Relaxed structures: amorphous SiO2/HfO2 with an oxide layer of 75% Gd and 25% La

Each slab has the added oxide between SiO2 below and HfO2 above. Learned potentials melted, quenched and relaxed it. DFT then relaxed only its middle, for up to 12 steps.

A slab (Gd6Hf24La2O108Si24), relaxed in r2SCAN:
164
Lattice="10.5 0 0 0 10.5 0 0 0 29" pbc="T T F"
O 4.816 9.271 5.068
O 5.303 1.534 5.194
O 2.946 6.941 5.291
O 7.318 10.379 5.279
O 1.127 8.597 5.382
O 5.71 4.229 5.495
Si 5.718 0.02 5.642
O 1.994 0.681 5.711
O 5.503 6.865 5.776
Si 4.252 7.87 5.784
O 0.053 6.23 5.858
O 3.381 3.003 6.042
O 7.854 5.862 5.994
Si 1.434 7.113 5.977
O 9.991 10.393 5.985
Si 5.011 2.874 6.076
O 0.699 2.908 6.152
Si 1.025 9.971 6.21
Si 8.499 0.38 6.291
O 8.59 2.023 6.269
Si 6.28 5.552 6.282
Si 2.096 2.129 6.467
Si 9.253 5.872 6.826
Si 9.8 2.844 6.999
O 5.594 0.103 7.265
O 3.852 8.416 7.251
O 9.397 4.352 7.365
O 5.571 2.79 7.621
O 1.685 7.072 7.596
O 1.512 9.627 7.741
O 8.112 10.235 7.734
O 6.005 5.307 7.883
O 2.183 1.842 8.072
O 9.069 6.907 8.09
Si 2.499 8.381 8.132
O 10.091 1.973 8.335
Si 6.66 10.375 8.447
Si 5.738 3.947 8.76
Si 0.967 1.73 9.147
O 6.185 9.039 9.146
O 6.971 1.081 9.481
Si 9.254 7.208 9.671
O 2.906 8.226 9.654
O 6.973 3.578 9.77
O 4.454 4.13 9.786
O 10.202 8.505 9.897
O 0.829 0.379 10.076
O 1.12 2.942 10.187
O 9.839 5.918 10.445
O 7.848 7.502 10.44
Si 7.578 2.245 10.474
Si 6.473 8.325 10.55
O 5.257 7.291 10.706
O 9.141 2.573 10.824
Si 3.664 7.485 10.892
Si 10.391 9.783 10.892
O 3.039 5.986 11.178
Si 3.885 4.497 11.325
O 8.914 10.313 11.309
Si 0.122 2.854 11.479
O 6.499 9.459 11.704
O 7.042 1.612 11.906
Si 9.634 5.494 12.012
O 3.368 8.484 12.101
Si 7.57 0.094 12.238
O 3.061 3.396 12.153
O 5.132 4.962 12.245
O 0.698 9.396 12.241
O 0.237 4.305 12.256
O 8.219 4.833 12.33
La 2.573 0.329 12.635
O 0.691 1.82 12.556
O 9.966 6.758 12.956
Hf 6.651 5.318 13.373
La 1.733 7.328 13.367
O 7.845 10.295 13.775
O 7.124 7.042 14.054
Gd 1.682 3.334 14.212
Gd 8.858 8.429 14.17
O 2.835 9.122 14.567
O 2.057 1.106 14.72
O 2.045 5.634 14.854
O 6.382 4.689 15.164
O 10.299 3.405 15.286
O 0.402 8.477 15.255
O 5.233 9.608 15.395
O 3.634 3.487 15.644
O 7.369 1.655 15.677
O 4.463 7.133 15.708
Si 3.958 8.71 15.704
Hf 1.396 10.213 15.938
O 7.895 8.516 16.106
Hf 3.51 5.326 16.2
O 10.092 0.573 16.372
Hf 9.099 2.423 16.393
Hf 6.867 10.247 16.371
Gd 6.682 6.648 16.458
Gd 5.75 2.956 16.562
O 2.899 8.865 17.002
Gd 0.506 7.132 17.079
O 5.367 0.903 17.345
O 8.052 3.866 17.401
O 5.175 5.049 17.482
O 2.188 5.595 17.609
O 1.595 0.193 17.907
O 5.991 9.071 17.946
O 9.827 8.886 18.017
O 9.462 6.062 18.125
O 7.915 0.628 18.152
O 10.028 2.431 18.339
Hf 10.059 0.321 18.496
O 6.726 6.668 18.918
O 5.912 2.747 18.999
Hf 9.38 4.24 18.978
Hf 6.108 0.753 19.137
O 1.244 7.6 19.175
Hf 2.444 9.303 19.189
Hf 5.884 4.704 19.337
O 3.754 7.566 19.461
Hf 2.374 5.945 19.589
Hf 5.672 8.217 19.631
Gd 9.086 7.75 19.687
O 4.325 10.04 19.91
O 0.655 4.848 19.973
O 4.049 4.845 20.047
O 7.776 4.55 20.083
O 7.428 9.406 20.093
O 0.644 9.979 20.05
O 2.377 0.901 21.643
O 5.873 0.898 21.644
O 9.378 0.897 21.649
O 5.875 6.147 21.653
O 9.374 6.147 21.653
O 2.379 6.151 21.651
O 2.372 3.624 21.845
O 5.873 3.623 21.845
O 9.378 3.62 21.844
O 2.373 8.876 21.848
O 5.876 8.87 21.843
O 9.374 8.871 21.84
Hf 0.625 4.736 22.138
Hf 4.124 4.737 22.138
Hf 7.627 4.737 22.136
Hf 0.624 9.987 22.13
Hf 4.126 9.985 22.131
Hf 7.624 9.986 22.13
Hf 2.374 2.148 23.23
Hf 5.873 2.15 23.228
Hf 9.375 2.151 23.231
Hf 2.374 7.401 23.235
Hf 5.876 7.399 23.235
Hf 9.375 7.403 23.232
O 0.632 0.855 23.603
O 4.126 0.855 23.602
O 7.618 0.858 23.6
O 0.631 6.108 23.607
O 4.125 6.104 23.613
O 7.627 6.107 23.608
O 0.623 3.295 23.663
O 4.121 3.295 23.659
O 7.626 3.297 23.655
O 0.62 8.548 23.657
O 4.126 8.545 23.656
O 7.626 8.549 23.656

A slab (Gd6Hf24La2O108Si24), relaxed in r2SCAN:
164
Lattice="10.5 0 0 0 10.5 0 0 0 29" pbc="T T F"
O 3.835 1.949 5.085
O 5.42 7.312 5.084
O 7.179 9.641 5.245
O 4.566 9.791 5.167
O 4.214 4.76 5.332
O 2.009 0.063 5.518
O 2.869 7.014 5.623
O 0.617 8.298 5.575
Si 5.799 8.831 5.65
O 9.753 10.49 5.577
Si 3.579 0.453 5.728
O 0.619 5.64 5.711
Si 4.319 6.324 5.827
O 7.817 1.751 5.934
Si 3.627 3.347 5.931
Si 8.202 0.136 6.057
O 2.006 3.444 6.108
Si 0.658 9.84 6.073
O 9.778 3.491 6.219
Si 1.352 7.005 6.171
Si 0.667 4.243 6.541
Si 8.435 2.931 6.919
O 5.976 8.555 7.243
O 3.978 0.544 7.306
O 4.425 3.103 7.327
O 7.401 4.099 7.442
O 4.625 6.351 7.43
O 0.725 9.852 7.682
O 8.092 10.269 7.652
O 1.272 7.04 7.805
O 0.771 4.534 8.139
Si 4.677 1.736 8.165
O 8.822 2.155 8.286
Si 5.634 7.336 8.256
O 6.238 1.427 8.489
Si 7.788 0.97 8.7
O 6.863 6.361 8.706
Si 6.84 4.756 8.785
Si 1.316 5.851 8.944
Si 0.661 9.91 9.326
O 5.043 8.153 9.469
O 3.865 1.876 9.557
O 2.764 5.739 9.678
O 2.154 10.31 9.844
O 10.304 0.639 9.929
O 6.364 3.896 9.956
O 0.005 8.557 9.96
O 0.281 6.062 10.139
O 7.812 0.479 10.219
Si 3.162 0.831 10.602
Si 4.671 8.695 10.932
Si 10.309 7.322 11.047
Si 9.171 0.668 11.113
O 4.35 10.299 11.075
Si 3.309 6.185 11.178
O 3.329 7.834 11.3
O 4.881 5.791 11.369
O 8.841 6.694 11.557
O 9.138 2.167 11.73
O 2.854 1.685 11.92
O 5.827 8.627 12.014
La 5.163 3.608 12.163
O 9.335 10.098 12.255
O 2.565 5.532 12.432
O 0.488 7.663 12.443
O 7.84 4.269 12.542
Si 8.491 5.73 12.889
O 6.712 1.967 12.982
Si 8.201 2.668 12.986
Gd 5.372 6.976 13.407
Gd 5.001 0.069 13.526
O 7.5 6.741 13.665
Gd 8.986 8.559 13.692
O 9.725 5.55 13.909
La 1.549 2.047 13.996
O 5.383 4.735 14.084
Gd 1.34 6.346 14.144
O 3.836 8.605 14.183
O 9.138 2.586 14.287
O 6.475 9.366 14.529
O 3.627 1.207 14.783
O 1.285 4.116 14.896
O 0.078 8.131 15.135
O 8.688 9.966 15.489
O 1.071 0.448 15.58
O 5.038 6.906 15.662
Si 3.832 8.019 15.7
Gd 9.744 4.083 15.763
O 2.485 7.141 16.022
Si 7.16 9.588 15.978
Hf 5.625 5.014 16.089
O 7.569 4.388 16.358
Hf 10.41 9.601 16.453
O 3.953 4.287 16.726
O 7.197 8.191 16.777
O 6.645 0.26 16.936
Gd 2.901 0.669 16.933
O 3.797 9.071 16.911
O 1.252 2.517 17.627
O 9.755 4.266 18.049
O 6.231 5.797 17.991
O 9.789 8.141 17.962
O 1.416 9.554 17.97
O 9.679 0.548 18.067
O 6.407 2.652 18.077
Hf 2.615 3.939 18.111
O 1.51 5.759 18.063
Hf 2.223 7.675 18.051
Hf 7.712 4.237 18.44
O 3.609 2.038 18.501
Hf 7.585 0.876 18.601
Hf 7.746 7.736 18.603
O 3.721 7.247 19.095
Hf 0.04 2.311 19.24
O 8.565 2.504 19.348
O 8.588 6.041 19.287
O 8.257 9.519 19.421
Hf 0.041 5.751 19.486
Hf 10.339 9.502 19.532
Hf 5.123 2.578 19.63
O 3.874 4.343 19.595
Hf 5.096 6.015 19.677
O 0.92 7.655 19.922
O 6.239 0.883 20.041
O 1.007 4.033 20.006
O 0.859 0.678 20.083
O 6.395 4.245 20.107
O 6.401 7.532 20.067
O 5.052 2.429 21.721
O 10.307 2.413 21.723
O 5.055 5.919 21.722
O 10.31 5.917 21.724
O 5.054 9.417 21.714
O 10.303 9.422 21.717
O 2.331 2.423 21.921
O 7.58 2.423 21.916
O 2.334 5.92 21.917
O 7.586 5.917 21.911
O 2.331 9.422 21.909
O 7.577 9.418 21.921
Hf 1.216 0.671 22.203
Hf 6.468 0.671 22.203
Hf 1.218 4.171 22.209
Hf 6.465 4.172 22.206
Hf 1.218 7.672 22.201
Hf 6.467 7.666 22.203
Hf 3.802 2.423 23.307
Hf 9.052 2.418 23.305
Hf 3.803 5.922 23.307
Hf 9.051 5.917 23.304
Hf 3.801 9.421 23.297
Hf 9.054 9.418 23.302
O 2.655 0.67 23.728
O 5.094 0.673 23.67
O 7.905 0.672 23.73
O 10.345 0.666 23.677
O 2.654 4.175 23.738
O 5.096 4.174 23.681
O 7.904 4.171 23.733
O 10.345 4.167 23.678
O 2.655 7.675 23.728
O 5.095 7.672 23.674
O 7.905 7.664 23.73
O 10.345 7.673 23.671

A slab (Gd6Hf24La2O108Si24), relaxed in r2SCAN:
164
Lattice="10.5 0 0 0 10.5 0 0 0 29" pbc="T T F"
O 3.696 0.195 5.138
O 1.957 2.213 5.176
O 0.95 10.071 5.225
O 6.264 9.827 5.339
O 7.103 7.134 5.512
O 8.821 9.131 5.521
Si 2.177 0.62 5.599
O 6.562 4.452 5.606
O 9.173 5.46 5.602
O 1.336 4.87 5.692
O 0.394 7.495 5.853
Si 5.102 0.3 5.995
Si 2.313 3.588 6.043
O 3.919 3.954 5.951
Si 7.601 5.665 6.049
Si 7.304 8.705 5.967
Si 10.387 9.056 6.009
O 5.554 1.892 6.115
Si 0.138 5.901 6.203
Si 5.445 3.518 6.409
O 2.238 0.575 7.207
O 4.855 10.169 7.479
O 2.057 3.175 7.59
O 6.982 8.707 7.58
O 10.259 9.547 7.552
O 7.612 5.646 7.671
O 0.058 5.784 7.818
O 5.776 3.847 7.999
Si 1.889 1.726 8.274
Si 5.565 8.991 8.345
O 4.657 7.613 8.384
O 2.423 6.391 8.469
O 0.335 1.472 8.671
Si 6.919 4.729 8.803
Si 10.296 10.442 8.881
Si 0.973 6.022 9.092
O 8.713 0.28 9.205
Si 3.475 7.177 9.405
O 2.844 1.603 9.568
O 7.945 3.706 9.605
O 6.115 9.577 9.769
O 1.054 4.718 10.031
O 6.398 5.641 10.016
O 0.457 7.248 10.028
O 2.765 8.487 10.093
O 0.635 9.903 10.098
Si 7.599 10.098 10.293
Gd 9.077 2.156 10.683
O 3.686 6.206 10.68
Si 1.239 8.518 10.705
O 7.212 0.976 11.089
O 8.519 9.072 11.05
Si 2.662 1.784 11.175
O 1.192 2.514 11.317
Si 0.731 4.103 11.479
O 3.825 2.831 11.735
O 9.648 4.102 11.743
Gd 7.603 5.21 11.794
O 3.002 0.427 11.96
O 5.311 7.732 12.015
Si 4.212 6.535 12.168
O 1.012 8.58 12.28
Gd 5.342 0.656 12.432
O 5 5.122 12.602
O 9.675 1.151 12.675
O 1.561 4.749 12.686
O 7.772 7.174 12.736
Si 4.522 3.608 13.01
Si 6.438 7.987 13.163
La 9.311 9.146 13.194
O 6.747 9.562 13.235
O 3.228 7.058 13.312
O 5.811 2.707 13.358
Gd 2.532 9.42 13.886
O 7.607 4.751 14.014
Si 10.368 1.439 14.141
Si 1.788 4.04 14.148
O 1.003 2.644 14.178
O 3.425 3.795 14.216
O 4.448 0.368 14.342
O 0.658 0.036 14.48
O 5.954 7.288 14.576
O 9.171 1.796 15.149
O 9.031 7.325 15.059
Gd 7.341 2.911 15.246
O 1.424 5.072 15.311
Hf 7.414 6.116 15.435
O 1.512 7.868 15.487
La 3.782 6.528 15.616
O 3.765 8.943 15.736
Hf 0.122 6.638 15.988
Hf 5.161 10.386 16.148
O 5.924 4.777 16.16
O 7.063 9.728 16.189
O 8.851 4.839 16.402
O 5.67 1.878 16.533
O 7.282 7.169 17.404
O 3.533 4.941 17.532
O 10.2 8.036 17.545
Gd 2.138 9.02 17.497
Hf 5.129 3.586 17.604
O 3.257 2.58 17.71
O 0.601 5.663 17.68
Hf 8.143 9.108 17.711
O 7.56 3.076 17.754
Si 8.912 4.053 17.849
O 3.506 7.414 17.753
O 10.331 3.151 17.934
O 4.031 10.414 17.883
Hf 1.794 4.061 18.181
O 9.144 0.34 18.28
O 1.571 0.263 18.827
O 6.802 10.037 18.843
O 8.78 5.186 19.033
Hf 3.352 1.231 19.143
O 5.562 5.054 19.055
Hf 7.189 1.401 19.153
Hf 10.487 1.452 19.205
Hf 0.062 6.813 19.232
Hf 3.794 6.27 19.254
Hf 7.026 6.45 19.261
O 5.321 2.271 19.448
O 1.736 2.617 19.715
O 2.006 5.265 19.666
O 8.711 7.808 19.673
O 1.675 7.903 19.653
O 8.793 2.414 19.845
O 5.373 7.552 19.759
O 0.048 1.352 21.336
O 3.545 1.353 21.335
O 7.05 1.353 21.335
O 0.05 6.602 21.334
O 3.553 6.603 21.335
O 7.054 6.603 21.331
O 0.053 3.88 21.533
O 3.554 3.88 21.535
O 7.056 3.881 21.532
O 0.053 9.13 21.529
O 3.553 9.132 21.529
O 7.051 9.13 21.526
Hf 1.802 2.768 21.821
Hf 5.305 2.77 21.819
Hf 8.803 2.768 21.821
Hf 1.803 8.019 21.816
Hf 5.302 8.019 21.815
Hf 8.802 8.018 21.814
Hf 0.051 0.105 22.919
Hf 3.551 0.106 22.919
Hf 7.051 0.103 22.918
Hf 0.053 5.354 22.921
Hf 3.554 5.354 22.921
Hf 7.056 5.358 22.919
O 1.8 1.4 23.293
O 5.299 1.401 23.291
O 8.801 1.401 23.296
O 1.802 4.208 23.349
O 5.306 4.21 23.346
O 8.804 4.211 23.346
O 1.803 6.65 23.29
O 5.305 6.651 23.288
O 8.802 6.654 23.292
O 1.801 9.459 23.341
O 5.302 9.459 23.342
O 8.8 9.46 23.338

A slab (Gd6Hf24La2O108Si24), relaxed in r2SCAN:
164
Lattice="10.5 0 0 0 10.5 0 0 0 29" pbc="T T F"
O 8.274 3.358 5.142
O 6.327 1.685 5.223
O 5.627 4.313 5.457
O 10.084 5.055 5.551
O 4.597 10.316 5.583
O 1.891 0.118 5.682
Si 6.782 3.162 5.714
O 0.167 2.249 5.856
Si 9.652 3.538 5.998
O 1.067 7.062 6.004
O 9.02 7.674 6.023
O 9.786 10.264 5.983
O 7.184 9.766 6.085
Si 5.993 0.391 6.151
O 3.271 8.268 6.223
O 3.303 5.57 6.298
Si 3.222 9.884 6.303
Si 0.534 0.724 6.386
Si 10.114 6.482 6.361
Si 8.67 9.215 6.514
Si 4.653 4.762 6.723
Si 2.508 6.942 6.715
O 6.888 3.154 7.342
O 4.352 3.371 7.559
O 9.363 3.619 7.581
O 5.704 0.952 7.675
O 5.41 5.811 7.689
O 3.261 10.345 7.855
O 0.81 0.624 8.015
O 9.987 6.098 7.953
Si 5.638 2.513 8.148
O 8.748 9.251 8.135
O 2.224 7.022 8.308
Si 9.175 4.836 8.62
O 6.569 7.898 8.633
Si 2.168 0.381 8.905
O 7.698 5.417 8.884
Si 6.348 6.304 8.889
Si 7.869 8.647 9.324
O 1.683 9.45 9.575
O 5.838 2.91 9.709
Si 1.953 7.852 9.721
O 2.889 1.482 9.822
O 9.776 4.916 10.134
O 8.659 7.487 10.095
O 5.662 5.639 10.27
O 7.481 9.787 10.384
O 0.719 7.11 10.504
Si 9.744 6.479 10.738
Si 5.459 4.082 10.827
O 3.172 7.816 10.819
O 3.847 3.75 11.097
Si 3.16 2.244 11.251
O 1.611 2.454 11.742
O 9.636 9.629 11.878
Si 8.047 9.925 11.921
O 6.268 3.879 12.226
O 4.102 1.526 12.336
O 9.255 6.358 12.267
Si 2.965 8.456 12.318
O 1.725 9.507 12.283
O 7.635 0.899 12.469
O 7.206 8.896 12.863
O 4.276 8.999 13.022
Si 0.3 9.721 13.001
Si 0.884 2.274 13.166
O 2.433 7.251 13.306
Gd 5.618 0.157 13.351
O 10.243 3.365 13.402
Gd 7.046 6.664 13.421
O 0.222 0.814 13.493
O 4.889 5.931 13.497
Gd 7.941 2.939 13.606
La 0.302 5.713 13.881
Gd 4.416 3.626 14.06
O 2.183 2.409 14.204
Si 3.501 6.367 14.207
O 2.583 5.034 14.315
O 10.492 8.783 14.276
O 8.071 4.982 14.431
O 6.018 2.039 14.614
O 2.209 10.333 15.073
Si 2.244 1.388 15.463
O 7.263 7.207 15.55
O 3.826 7.196 15.586
O 5.763 10.073 15.662
O 8.241 0.084 15.766
O 8.018 2.908 15.991
O 4.653 4.557 15.988
O 10.123 5.776 15.95
Gd 10.401 10.107 16.07
O 0.891 1.639 16.326
O 3.626 1.611 16.258
Gd 3.747 9.299 16.269
Hf 6.802 1.435 16.413
Hf 8.351 4.919 16.514
Hf 7.274 8.882 16.522
Hf 4.709 6.032 17.203
O 9.19 8.701 17.467
O 1.816 9.081 17.512
O 5.597 8.048 17.638
O 6.582 5.038 17.688
La 0.54 6.972 17.682
O 9.65 3.688 17.774
O 2.727 6.098 17.813
O 5.723 2.346 17.979
O 2.294 3.365 18.02
O 7.048 10.304 18.189
Hf 3.724 1.895 18.28
Hf 0.477 2.265 18.251
O 8.873 6.052 18.3
O 9.806 0.674 18.436
O 4.206 10.394 18.431
O 2.02 1.01 19.063
O 4.562 5.438 19.21
Hf 5.954 3.964 19.262
Hf 5.727 9.2 19.31
Hf 9.13 9.564 19.31
Hf 2.58 4.806 19.384
Hf 2.321 9.591 19.387
Hf 9.479 4.674 19.54
O 0.769 5.694 19.584
O 0.456 8.72 19.824
O 4.081 3.075 19.919
O 0.448 3.179 20.007
O 7.73 3.498 19.953
O 3.932 8.438 19.963
O 7.522 8.479 19.965
O 2.308 4.455 21.57
O 5.809 4.459 21.571
O 9.3 4.46 21.572
O 2.307 9.704 21.565
O 5.809 9.708 21.566
O 9.299 9.708 21.566
O 2.311 1.929 21.76
O 5.812 1.931 21.766
O 9.31 1.932 21.764
O 2.31 7.178 21.762
O 5.81 7.18 21.766
O 9.309 7.181 21.764
Hf 0.561 8.292 22.048
Hf 4.062 8.293 22.049
Hf 0.561 3.044 22.052
Hf 4.061 3.044 22.052
Hf 7.56 3.049 22.055
Hf 7.56 8.298 22.052
Hf 2.311 0.457 23.148
Hf 5.811 0.458 23.151
Hf 9.309 0.459 23.15
Hf 2.31 5.707 23.152
Hf 5.811 5.708 23.156
Hf 9.309 5.71 23.155
O 0.559 4.414 23.523
O 4.06 4.413 23.525
O 7.558 4.415 23.533
O 0.558 9.663 23.517
O 4.059 9.662 23.52
O 7.558 9.664 23.528
O 0.562 1.604 23.577
O 4.06 1.603 23.578
O 7.561 1.606 23.578
O 0.561 6.855 23.578
O 4.06 6.855 23.579
O 7.561 6.857 23.58

A slab (Gd6Hf24La2O108Si24), relaxed in r2SCAN:
164
Lattice="10.5 0 0 0 10.5 0 0 0 30" pbc="T T F"
O 10.432 10.447 5.336
O 2.629 0.649 5.437
O 0.204 5.222 5.434
O 7.85 9.579 5.459
O 0.784 2.546 5.614
O 2.8 4.302 5.554
O 8.093 5.905 5.625
O 5.471 4.987 5.666
O 6.049 7.687 5.818
O 9.876 7.841 5.788
O 5.212 10.276 5.833
Si 1.084 0.961 5.918
Si 1.238 4.073 6.015
Si 9.383 9.387 6.029
O 4.524 2.376 6.149
Si 6.55 6.152 6.132
Si 9.622 6.257 6.135
Si 4.257 4.004 6.249
Si 6.425 9.243 6.217
Si 4.026 0.804 6.306
O 1.032 0.646 7.505
O 1.184 4.244 7.627
O 9.28 9.691 7.634
O 6.723 6.075 7.727
O 3.598 0.367 7.839
O 4.113 4.438 7.806
O 9.85 6.064 7.753
O 6.734 9.429 7.819
Si 2.177 0.593 8.628
Si 0.467 5.274 8.647
Si 8.024 10.09 8.583
O 7.815 1.216 8.673
O 5.628 2.714 8.953
O 2.84 2.278 9.091
Si 4.04 3.379 9.07
O 1.64 6.197 9.162
Si 6.969 6.64 9.197
O 8.472 7.232 9.28
Si 6.947 2.096 9.729
O 6.06 7.824 9.793
O 10.271 4.487 9.886
O 3.637 7.376 9.881
O 1.643 10.489 9.965
O 8.453 9.611 10.112
O 3.678 4.601 10.245
Si 2.84 6.024 10.198
O 8.094 3.053 10.369
O 6.875 5.48 10.357
Si 8.943 8.112 10.547
O 0.056 8.009 10.769
Si 4.786 8.118 10.752
O 4.616 9.725 10.797
O 6.447 1.147 10.934
Si 9.452 3.661 11.031
Si 5.262 0.391 11.726
O 2.124 6.291 11.688
Si 7.571 5.825 11.784
O 8.122 7.379 11.786
Gd 0.747 0.423 11.881
O 10.369 2.647 11.895
O 4.132 1.552 11.969
Si 1.111 7.593 11.965
O 8.847 4.822 12.077
O 4.796 7.438 12.217
O 1.962 8.874 12.481
O 6.581 5.485 13.025
O 9.772 9.732 13.015
O 5.764 10.256 13.109
O 2.999 3.708 13.214
O 0.147 7.159 13.19
Si 3.43 2.129 13.305
Gd 4.375 5.578 13.289
O 2.024 1.306 13.53
Si 9.925 8.454 13.967
Gd 0.843 3.236 14.334
O 4.47 1.999 14.565
O 8.55 7.88 14.587
Gd 2.687 8.728 14.695
La 6.625 9.08 14.738
La 8.137 4.862 14.804
O 9.2 2.415 14.874
O 10.369 5.037 15.039
O 0.492 8.666 15.2
O 4.838 7.589 15.262
O 4.793 4.829 15.405
O 2.429 6.725 15.849
Si 8.215 1.895 16.022
O 7.591 0.372 16.133
O 2.38 3.21 16.058
Hf 4.365 2.989 16.217
O 7.067 3.114 16.238
O 3.203 10.138 16.181
Gd 0.199 6.706 16.43
O 8.289 6.219 16.602
Hf 4.133 6.314 16.653
O 8.831 1.953 17.553
O 3.745 4.566 17.79
O 1.133 1.564 17.928
O 3.631 1.895 17.915
O 0.893 4.988 17.894
O 1.324 8.796 17.899
Hf 2.438 10.499 17.881
O 6.035 1.634 18.061
O 6.205 5.179 18.133
O 6.733 8.652 18.065
Hf 2.081 3.341 18.21
Hf 7.523 0.185 18.351
Hf 7.626 6.643 18.373
Hf 7.353 3.293 18.469
O 4.306 7.005 18.666
O 9.569 7.106 18.74
O 9.217 9.915 19.031
O 8.573 4.774 19.137
O 3.94 10.159 19.221
Hf 0.245 8.641 19.497
Hf 5.247 8.577 19.533
Gd 10.141 1.489 19.572
Hf 4.723 4.968 19.617
Hf 10.442 5.31 19.601
Hf 4.768 1.688 19.653
O 7.985 1.818 19.754
O 5.927 3.407 19.91
O 3.434 3.34 19.97
O 0.839 3.456 20
O 1.172 6.872 20.093
O 1.173 10.351 20.128
O 6.309 10.383 20.057
O 6.657 7.057 20.224
O 5.005 5.471 21.618
O 5.066 8.675 21.554
O 10.394 5.204 21.695
O 10.367 8.571 21.728
O 10.44 1.559 21.822
O 2.401 8.637 21.81
O 5.213 1.672 21.867
O 2.479 5.175 21.869
O 2.418 1.519 21.955
Hf 1.578 3.383 22.097
Hf 1.372 6.838 22.116
Hf 6.405 10.332 22.103
O 7.673 4.876 22.159
Hf 1.29 10.334 22.18
Hf 6.614 6.702 22.286
O 7.649 8.728 22.33
O 7.724 1.244 22.755
Hf 6.526 3.181 23.245
Hf 3.888 8.61 23.224
Hf 9.252 5.061 23.343
Hf 4.008 5.311 23.378
Hf 9.31 8.403 23.381
Hf 3.94 1.424 23.477
Hf 9.485 1.724 23.476
O 3.164 3.388 23.547
O 0.249 3.387 23.623
O 0.058 6.814 23.685
O 2.745 6.928 23.714
O 5.237 7.14 23.66
O 5.184 10.147 23.673
O 8.118 6.754 23.804
O 2.634 10.271 23.786
O 10.157 10.298 23.829
O 8.336 3.334 24.185
O 5.697 4.667 24.165
O 5.466 2.114 24.485

A slab (Gd6Hf24La2O108Si24), relaxed in r2SCAN:
164
Lattice="10.5 0 0 0 10.5 0 0 0 29" pbc="T T F"
O 8.019 7.15 5.009
O 6.321 9.27 5.115
O 5.318 6.712 5.261
O 4.869 4.063 5.402
O 8.17 0.663 5.465
O 5.598 1.404 5.636
Si 6.573 7.713 5.587
O 0.346 6.641 5.657
O 3.066 2.214 5.814
Si 6.651 0.181 5.901
O 2.818 5.676 5.908
Si 4.449 5.534 6.002
Si 9.285 6.987 6.048
O 0.367 1.914 6.053
Si 4.62 2.615 6.134
O 8.524 3.012 6.234
Si 9.27 1.555 6.33
O 1.88 10.378 6.38
Si 1.857 1.486 6.612
Si 1.638 6.504 6.658
O 9.398 8.479 6.7
O 8.886 5.684 6.93
O 2.342 7.92 6.978
O 6.735 7.722 7.207
Si 8.494 4.187 7.346
O 6.513 10.289 7.5
O 4.791 5.529 7.597
Si 1.972 9.331 7.613
O 9.37 0.597 7.653
O 4.869 2.918 7.736
O 7.057 4.287 8.047
Si 9.541 9.507 7.956
O 1.124 5.967 8.125
O 2.27 1.735 8.2
Si 6.81 8.898 8.317
O 9.59 3.572 8.374
Si 5.484 4.293 8.391
O 0.569 9.319 8.449
O 3.149 9.835 8.605
O 8.317 9.071 8.947
Si 2.998 0.806 9.344
O 5.827 8.624 9.549
Si 10.024 3.722 9.913
O 4.375 1.188 10.037
O 5.249 4.238 9.972
O 1.212 3.759 10.067
Gd 1.984 6.12 10.066
O 1.866 0.972 10.549
O 3.57 7.553 10.5
O 9.989 2.278 10.725
O 9.364 4.904 10.766
Si 5.084 7.863 10.802
O 0.318 7.077 10.89
Si 1.106 2.313 10.972
O 5.775 6.412 11.215
Si 5.179 4.919 11.431
La 5.796 0.56 11.662
O 3.566 4.701 11.816
Si 9.905 6.125 11.781
O 5.613 8.736 12.078
O 1.603 2.816 12.419
O 7.248 2.029 12.466
O 6.091 4.376 12.624
O 8.696 6.75 12.578
O 0.511 5.44 12.84
Si 2.876 3.657 12.925
O 3.968 2.53 13.276
Si 7.039 3.262 13.432
Gd 6.881 7.337 13.458
O 5.237 0.446 13.998
O 8.235 4.024 14.124
O 4.829 6.667 14.122
O 2.496 4.531 14.234
Si 1.306 5.715 14.231
O 2.128 7.132 14.155
Si 4.713 1.843 14.566
O 6.001 2.885 14.731
Si 3.584 7.39 14.86
O 7.486 8.805 14.914
O 3.659 8.971 15.139
O 10.446 0.298 15.314
O 0.415 5.62 15.542
O 3.872 1.742 15.929
La 5.176 4.912 15.929
Gd 5.702 9.779 15.925
Gd 8.999 4.801 15.977
Gd 1.643 9.704 15.974
Hf 8.914 9.828 16.034
O 7.397 0.664 16.096
O 7.133 6.082 16.173
O 3.619 6.626 16.302
O 10.473 8.341 16.425
O 5.373 3.18 17.742
O 9.216 3.244 17.652
O 8.262 8.679 17.676
O 1.921 0.532 17.831
O 5.439 8.298 17.801
O 5.296 0.451 17.918
O 9.287 0.484 17.942
O 1.958 3.044 17.941
O 2.148 8.42 17.881
Gd 7.264 1.808 17.968
O 9.083 6.023 17.983
Hf 0.372 7.172 18.027
Hf 3.719 1.906 18.136
O 5.383 5.795 18.117
O 1.951 5.891 18.104
Hf 7.147 7.048 18.158
Hf 0.279 1.91 18.336
Hf 3.698 7.099 18.352
O 0.118 8.611 19.414
Hf 5.519 4.364 19.529
Hf 1.966 4.46 19.51
Hf 9.024 4.544 19.49
Hf 5.476 9.659 19.495
Hf 8.818 9.654 19.465
Hf 1.989 9.76 19.485
O 7.308 3.407 19.588
O 3.758 3.313 19.657
O 0.187 3.318 19.762
O 7.133 8.477 19.793
O 3.746 8.587 19.776
O 7.23 0.529 19.854
O 0.358 0.648 19.946
O 3.634 0.639 19.858
O 0.221 5.852 19.943
O 7.274 5.868 19.874
O 3.689 5.831 19.975
O 1.979 4.703 21.583
O 5.474 4.705 21.585
O 8.984 4.707 21.585
O 1.974 9.954 21.578
O 5.484 9.955 21.579
O 8.979 9.957 21.578
O 1.983 1.982 21.766
O 5.477 1.983 21.771
O 8.98 1.982 21.771
O 1.98 7.228 21.776
O 5.479 7.231 21.773
O 8.977 7.231 21.774
Hf 0.231 0.863 22.058
Hf 3.729 0.865 22.057
Hf 7.229 0.866 22.059
Hf 0.228 6.112 22.068
Hf 3.729 6.112 22.068
Hf 7.228 6.115 22.065
Hf 1.982 3.447 23.164
Hf 5.478 3.448 23.166
Hf 8.982 3.448 23.164
Hf 1.979 8.698 23.162
Hf 5.48 8.699 23.162
Hf 8.979 8.702 23.163
O 0.234 4.74 23.542
O 3.725 4.738 23.542
O 7.229 4.741 23.536
O 0.228 9.992 23.533
O 3.727 9.989 23.525
O 7.231 9.994 23.534
O 0.233 2.298 23.584
O 3.729 2.295 23.591
O 7.229 2.301 23.587
O 3.731 7.548 23.594
O 0.227 7.551 23.591
O 7.228 7.551 23.591
